Relaxed structures: amorphous Sb19Ge14Se38.9Te28.1

A learned potential made each cell by melting and quenching, and set its density. DFT then relaxed only the atoms.

A cell of the glass (Ge11Sb16Se32Te23), relaxed in r2SCAN-D3:
82
Lattice="13.9541 0 0 0 13.9541 0 0 0 13.9541" pbc="T T T"
Te 5.84 0.727 0.125
Sb 3.605 4.067 0.151
Se 3.442 7.813 0.22
Se 6.904 5.888 0.5
Te 11.983 9.888 0.554
Ge 2.482 9.967 0.554
Se 3.991 11.761 0.775
Se 1.122 4.371 0.854
Te 10.773 5.756 1.297
Se 10.541 1.551 1.81
Te 12.812 7.548 1.91
Ge 7.15 7.313 2.374
Te 7.879 12.836 2.53
Se 1.203 9.906 2.574
Se 9.071 8.643 2.731
Se 5.499 8.986 2.701
Te 0.434 0.776 3.026
Se 4.179 0.966 3.098
Se 8.052 3.52 3.117
Sb 2.901 12.495 3.169
Ge 10.14 13.915 3.443
Sb 10.593 3.908 3.509
Ge 2.035 7.657 3.601
Sb 7.383 10.284 3.933
Se 11.702 12.107 3.851
Te 2.648 4.41 3.996
Te 6.99 5.522 4.298
Ge 2.313 1.866 4.38
Ge 6.243 0.011 4.613
Se 4.93 11.879 4.907
Se 10.19 6.005 5.345
Te 13.666 7.646 5.291
Se 9.962 0.916 5.607
Sb 13.101 13.556 5.553
Se 13.097 3.356 5.716
Se 3.329 8.312 5.688
Te 1.094 11.491 5.815
Sb 4.282 5.324 6.199
Ge 12.266 5.516 6.21
Se 2.248 1.441 6.745
Te 7.003 8.73 6.711
Te 8.374 13.04 6.657
Sb 10.238 10.781 6.782
Ge 1.584 7.541 7.133
Te 5.345 2.733 7.194
Te 8.044 3.305 7.455
Sb 2.985 12.762 7.484
Se 12.127 12.063 7.831
Se 2.409 5.498 8.101
Te 6.476 11.07 8.124
Sb 13.92 3.364 8.205
Sb 8.685 5.871 8.54
Se 12.572 5.647 8.552
Te 6.076 6.913 8.625
Se 1.071 9.066 8.898
Te 3.515 9.983 8.949
Se 12.05 1.601 9.191
Te 9.193 10.265 9.491
Se 1.666 13.332 9.759
Sb 10.211 13.089 9.916
Se 5.685 13.719 10.024
Sb 4.352 2.029 10.093
Te 11.662 9.081 10.296
Se 6.509 3.073 11.046
Se 1.051 2.99 11.182
Sb 3.141 11.781 11.236
Ge 12.82 1.956 11.385
Te 8.846 5.648 11.373
Te 12.285 12.004 11.55
Se 3.678 5.117 11.712
Sb 2.52 7.49 11.748
Ge 6.986 0.846 11.752
Se 0.016 6.772 11.924
Se 9.117 0.094 12.219
Sb 6.699 7.284 12.243
Se 1.23 10.379 12.474
Se 11.815 3.736 12.638
Ge 0.072 4.563 12.703
Sb 10.594 8.152 12.758
Se 12.678 0.214 12.939
Te 8.198 9.605 12.882
Te 3.354 1.372 13.072

A cell of the glass (Ge11Sb14Se30Te22), relaxed in r2SCAN-D3:
77
Lattice="13.6609 0 0 0 13.6609 0 0 0 13.6609" pbc="T T T"
Se 4.035 2.7 0.019
Se 5.102 6.502 0.06
Se 7.879 3.682 0.151
Te 9.014 7.937 0.179
Sb 12.813 0.547 0.292
Se 10.425 1.124 1.186
Se 12.549 8.37 1.232
Ge 6.79 7.432 1.544
Te 0.747 2.468 1.635
Se 1.714 5.776 1.978
Se 13.03 12.354 2.087
Se 4.639 12.718 2.266
Se 5.758 9.329 2.363
Sb 10.509 7.288 2.494
Sb 7.195 12.419 2.624
Ge 0.712 7.79 2.658
Se 2.074 9.759 2.75
Se 7.625 1.341 3.114
Sb 12.303 3.342 3.234
Sb 10.843 13.26 3.237
Te 7.261 5.581 3.32
Se 9.642 9.545 3.498
Te 3.588 2.17 3.753
Sb 2.47 4.924 4.406
Ge 5.917 1.169 4.761
Se 11.816 1.352 4.824
Te 1.645 13.396 4.765
Se 0.012 7.735 4.974
Ge 1.341 9.75 4.998
Se 0.137 4.224 5.2
Te 6.096 12.231 5.255
Sb 7.45 7.476 5.4
Se -0.001 11.548 5.689
Sb 10.862 9.384 5.802
Te 10.071 6.671 6.068
Te 3.412 9.211 6.563
Te 6.551 2.324 7.018
Te 3.248 12.905 6.964
Se 8.777 10.374 7.166
Te 6.278 5.777 7.324
Te 8.77 0.766 7.421
Se 2.725 5.286 7.74
Sb 3.296 1.906 7.795
Se 0.635 2.058 8.01
Te 10.413 2.969 7.992
Sb 1.56 7.688 8.073
Te 12.517 5.503 8.646
Se 11.654 13.113 8.564
Ge 1.036 4.131 9.019
Te 5.822 7.975 8.995
Se 12.049 9.442 8.952
Ge 9.693 9.721 9.229
Se 1.406 11.415 9.729
Te 9.463 7.085 9.764
Ge 12.735 11.518 9.898
Sb 11.825 1.602 10.039
Se 3.69 0.837 10.125
Sb 6.944 12.468 10.137
Te 4.725 10.765 10.396
Se 2.44 7.438 10.496
Se 5.428 4.212 10.707
Ge 11.931 6.399 11.041
Se 8.912 10.933 11.082
Ge 3.591 2.832 11.346
Se 9.608 1.094 11.418
Sb 8.963 3.61 11.425
Se 1.452 3.874 11.353
Te 7.138 7.188 11.355
Te 0.381 7.757 12.015
Se 12.413 11.472 12.244
Sb 1.365 10.929 12.293
Te 6.605 0.101 12.59
Te 11.445 4.375 12.596
Ge 5.735 4.271 13.069
Te 5.02 9.953 13.147
Se 2.321 13.245 13.113
Ge 4.569 12.464 13.602

A cell of the glass (Ge12Sb16Se32Te23), relaxed in r2SCAN-D3:
83
Lattice="13.9992 0 0 0 13.9992 0 0 0 13.9992" pbc="T T T"
Sb 13.996 10.463 0.118
Se 5.919 3.481 0.35
Se 1.277 13.671 0.37
Se 9.744 4.71 0.495
Se 6.958 7.337 0.492
Se 12.992 8.131 0.64
Ge 9.536 11.559 1.049
Ge 0.929 1.957 1.09
Sb 9.389 7.649 1.509
Te 7.959 13.659 1.523
Se 12.641 1.963 1.62
Se 11.688 12.266 1.68
Ge 2.449 8.9 1.978
Se 2.135 6.595 2.473
Se 8.684 9.975 2.568
Te 2.658 2.443 2.885
Te 0.544 10.442 2.868
Te 4.852 9.252 2.997
Te 12.383 4.899 3.053
Sb 4.7 6.36 3.081
Sb 9.578 4.204 3.163
Se 6.396 12.379 3.22
Se 8.587 6.496 3.787
Sb 4.816 0.256 4.106
Te 6.262 3.163 4.133
Te 12.556 7.343 4.253
Se 2.891 12.483 4.33
Sb 0.752 0.128 4.747
Se 9.634 12.669 5.378
Sb 3.112 8.675 5.504
Se 12.149 1.522 5.681
Se 4.45 6.49 5.667
Se 0.94 4.501 5.795
Se 7.56 9.23 5.783
Te 13.71 11.888 6.25
Ge 13.735 6.445 6.392
Te 9.984 4.066 6.532
Sb 9.795 8.162 6.528
Se 1.913 1.287 6.811
Te 5.991 3.21 6.788
Te 5.647 13.711 6.828
Sb 8.204 11.345 7.128
Sb 11.473 13.394 7.06
Se 4.477 9.998 7.254
Sb 3.19 12.328 7.323
Sb 13.896 2.833 7.488
Se 1.129 8.062 7.476
Te 8.448 2.044 7.616
Te 8.242 6.006 7.565
Se 12.325 6.049 8.273
Se 10.146 10.058 8.324
Se 4.83 6.575 8.935
Se 1.709 4.221 9.58
Sb 0.319 6.733 9.793
Se 4.096 12.765 9.823
Te 10.817 2.037 9.871
Te 7.575 13.449 10.19
Se 6.877 9.162 10.351
Se 4.727 2.891 10.529
Sb 4.295 8.616 10.479
Te 13.434 1.269 10.739
Ge 5.21 5.221 10.851
Se 13.465 9.185 10.902
Se 2.23 11.985 11.088
Te 7.833 5.028 11.225
Ge 9.859 0.075 11.32
Te 11.429 11.994 11.251
Ge 0.419 3.594 11.452
Ge 7.359 11.184 11.532
Te 12.326 5.243 11.732
Sb 2.397 0.331 12.119
Sb 6.704 2.199 12.119
Te 9.765 8.243 12.183
Ge 12.338 7.837 12.418
Te 3.925 6.674 12.567
Ge 9.571 10.807 12.63
Te 5.387 11.356 13.196
Se 1.795 3.479 13.392
Se 9.736 0.98 13.506
Te 5.006 0.051 13.584
Se 2.464 9.493 13.699
Ge 7.528 5.152 13.815
Ge 12.173 0.095 13.939

A cell of the glass (Ge11Sb16Se32Te23), relaxed in r2SCAN-D3:
82
Lattice="13.9541 0 0 0 13.9541 0 0 0 13.9541" pbc="T T T"
Te 0.847 5.722 0.112
Se 4.286 1.183 0.183
Ge 8.593 12.901 0.707
Sb 13.271 3.369 0.806
Sb 1.966 0.239 0.857
Se 8.331 7.45 0.863
Te 12.223 8.2 0.912
Se 11.405 0.852 0.979
Se 6.422 4.105 1.249
Se 6.754 11.448 1.26
Se 4.286 7.335 1.616
Sb 2.988 4.994 1.841
Ge 6.442 6.427 1.902
Sb 10.988 10.382 2.184
Se 1.157 2.23 2.322
Se 12.994 12.079 2.319
Sb 5.259 0.699 2.568
Te 9.697 3.916 2.623
Te 2.119 9.475 2.916
Se 9.213 13.464 2.924
Se 3.195 13.041 3.018
Sb 9.505 6.783 3.086
Te 12.315 4.478 3.395
Ge 7.592 11.81 3.465
Ge 13.951 10.553 3.883
Te 4.236 2.765 4.108
Se 1.699 5.481 4.07
Se 7.138 6.618 4.16
Se 12.281 8.936 4.201
Se 8.703 10.097 4.698
Se 8.704 2.832 4.802
Ge 2.259 7.666 4.778
Se 11.818 0.744 4.924
Sb 1.47 0.265 5.039
Se 6.003 12.397 5.133
Sb 6.426 3.873 5.615
Se 4.415 7.819 5.736
Se 0.556 11.778 5.856
Se 0.686 2.999 6.164
Ge 11.983 12.664 6.401
Te 11.162 5.972 6.537
Ge 7.554 11.165 6.498
Se 0.907 7.821 6.722
Ge 12.613 1.961 6.757
Te 3.378 0.043 7.057
Te 6.989 1.819 7.449
Te 3.69 4.407 7.686
Se 6.743 9.376 7.779
Te 8.972 12.868 7.892
Te 10.944 3.62 7.983
Sb 3.179 7.967 8.032
Se 6.994 6.018 8.086
Se 3.089 10.587 8.064
Se 12.851 0.174 8.277
Te 10.67 7.969 8.433
Sb 2.142 2.121 8.471
Sb 5.924 3.785 9.277
Te 9.785 11.066 9.805
Sb 8.708 6.503 9.94
Ge 7.324 10.194 9.936
Te 0.764 4.822 10.244
Ge 3.545 11.128 10.304
Te 13.476 11.457 10.303
Te 4.073 1.566 10.674
Sb 12.726 2.835 10.696
Te 5.907 12.194 10.74
Te 1.864 13.002 10.985
Sb 13.848 8.736 11.138
Se 10.831 0.336 11.26
Se 7.417 8.309 11.346
Te 4.491 5.718 11.826
Te 3.454 9.071 11.946
Sb 2.524 3.624 12.162
Se 11.579 8.25 12.338
Se 0.263 1.56 12.524
Te 10.719 4.094 12.455
Te 6.731 4.36 12.675
Sb 12.364 13.086 12.99
Ge 10.118 1.64 13.111
Se 1.278 9.413 13.221
Se 7.862 0.918 13.489
Se 10.146 11.465 13.548

A cell of the glass (Ge11Sb14Se30Te22), relaxed in r2SCAN-D3:
77
Lattice="13.6609 0 0 0 13.6609 0 0 0 13.6609" pbc="T T T"
Te 7.04 7.039 0.098
Se 2.91 7.055 0.388
Sb 11.599 12.295 0.357
Sb 2.854 3.644 0.492
Sb 5.689 1.048 0.658
Te 10.171 9.75 1.043
Te 9.253 0.198 1.183
Te 1.945 12.057 1.622
Te 5.338 3.557 1.879
Sb 9.109 3 2.082
Ge 5.017 9.877 2.212
Se 6.4 8.004 2.565
Te 2.521 9.774 3.029
Se 11.433 2.507 3.081
Se 0.012 5.723 3.068
Sb 3.135 0.339 3.324
Se 5.86 11.822 3.324
Se 1.114 1.986 3.448
Te 9.541 6.089 3.506
Sb 8.371 11.194 3.463
Te 12.57 11.868 3.632
Ge 11.692 4.696 3.883
Te 3.309 6.54 4.018
Ge 0.176 0.197 4.757
Se 8.798 13.254 5.005
Sb 0.555 6.6 5.448
Se 12.262 8.592 5.402
Se 8.137 9.482 5.412
Se 2.19 12.809 5.452
Te 2.59 4.173 5.898
Se 5.143 0.613 6.028
Sb 10.951 12.127 5.992
Sb 5.074 7.259 6.13
Sb 10.336 7.101 6.158
Se 4.115 9.653 6.382
Te 8.698 2.822 6.531
Te 11.94 4.715 6.491
Te 12.195 0.916 6.575
Sb 6.398 10.944 6.745
Ge 6.819 1.371 7.579
Te 7.7 5.105 7.629
Se 1.683 2.314 7.668
Ge 3.687 1.136 7.846
Te 3.408 5.873 7.956
Te 1.157 9.606 8.195
Te 6.605 9.077 8.823
Se 7.945 13.271 8.786
Se 3.588 12.641 8.89
Se 5.277 2.483 9.006
Se 12.47 9.176 9.113
Se 9.144 9.488 9.12
Ge 1.481 11.766 9.602
Se 10.865 5.972 9.739
Se 13.124 12.946 9.776
Se 11.624 2.556 10.025
Ge 8.836 4.477 10.006
Ge 9.462 7.649 10.547
Sb 0.228 1.615 10.74
Se 4.006 7.96 10.764
Sb 6.466 13.101 10.921
Se 0.385 6.17 11.044
Se 7.46 6.473 10.962
Ge 13.118 8.378 11.265
Te 10.397 12.268 11.405
Se 3.414 4.11 11.648
Se 2.354 11.307 11.733
Ge 2.608 6.329 11.797
Te 7.07 1.991 12.056
Se 8.06 11.524 12.213
Sb 10.344 1.827 12.358
Te 10.913 7.848 12.807
Te 0.421 10.15 12.919
Ge 4.811 8.13 13.003
Se 3.094 1.115 13.549
Te 13.092 1.406 13.465
Se 9.873 4.192 13.605
Se 5.016 10.429 13.57

A cell of the glass (Ge11Sb16Se32Te23), relaxed in r2SCAN-D3:
82
Lattice="13.9541 0 0 0 13.9541 0 0 0 13.9541" pbc="T T T"
Sb 4.61 7.469 0.001
Sb 6.461 2.927 0.173
Te 0.437 12.326 0.281
Ge 0.179 2.865 0.498
Te 9.062 0.54 0.924
Sb 7.773 11.973 0.94
Se 4.128 2.507 1.24
Ge 3.488 10.334 1.584
Se 12.565 4.151 1.767
Ge 8.552 5.802 1.908
Ge 13.789 6.16 1.854
Te 4.243 12.823 1.933
Se 1.144 1.36 2.009
Te 6.063 5.167 2.013
Se 5.308 8.939 2.115
Sb 12.52 13.503 2.083
Se 8.943 8.145 2.194
Te 11.158 10.946 2.41
Te 2.342 6.104 2.587
Se 1.665 10.295 3.192
Se 12.995 7.449 3.698
Sb 6.565 1.442 3.791
Te 9.769 4.922 4.036
Ge 1.369 8.092 3.97
Te 9.286 0.619 4.227
Se 13.85 13.426 4.348
Sb 9.115 7.599 4.721
Te 11.973 10.229 4.961
Se 2.747 2.48 5.07
Te 6.306 7.429 5.127
Se 5.802 13.509 5.396
Se 12.885 2.598 5.617
Se 6.509 3.322 5.599
Te 12.06 12.77 6.021
Sb 0.004 5.042 6.084
Te 2.729 12.131 6.238
Ge 8.064 13.36 6.189
Te 8.566 10.81 6.389
Te 2.006 7.85 6.505
Ge 4.441 3.043 6.636
Sb 5.816 10.176 7.026
Sb 1.307 1.649 7.1
Se 9.281 2.922 7.491
Se 11.812 5.525 7.499
Sb 0.984 10.302 7.54
Ge 11.625 3.159 7.611
Sb 6.921 6.364 7.652
Te 4.354 5.211 8.057
Se 1.271 4.065 8.17
Te 8.605 0.683 8.484
Se 3.836 1.509 8.538
Ge 3.744 13.025 8.469
Sb 11.547 10.162 8.779
Se 5.868 12.082 8.918
Se 5.994 8.436 8.952
Se 12.329 1.657 9.301
Se 9.192 9.436 9.581
Se 12.561 8.15 10.054
Te 2.257 10.059 10.067
Se 2.136 12.763 10.154
Se 9.128 5.832 10.367
Te 12.097 12.304 10.674
Sb 0.138 2.858 10.833
Te 2.525 7.029 10.866
Se 12.745 5.015 11.226
Sb 9.09 12.31 11.277
Sb 10.32 7.931 11.395
Te 5.698 4.232 11.731
Te 9.261 1.056 12.126
Te 5.564 0.515 12.158
Ge 7.675 5.807 12.242
Ge 0.626 6.05 12.302
Te 13.168 10.553 12.633
Se 6.398 12.103 12.611
Se 6.887 8.015 12.67
Se 12.958 1.615 12.85
Se 1.854 4.293 13.441
Se 2.972 9.52 13.399
Se 9.674 10.968 13.414
Se 9.386 5.042 13.775
Sb 3.125 0.502 13.857
Se 13.464 7.493 13.871
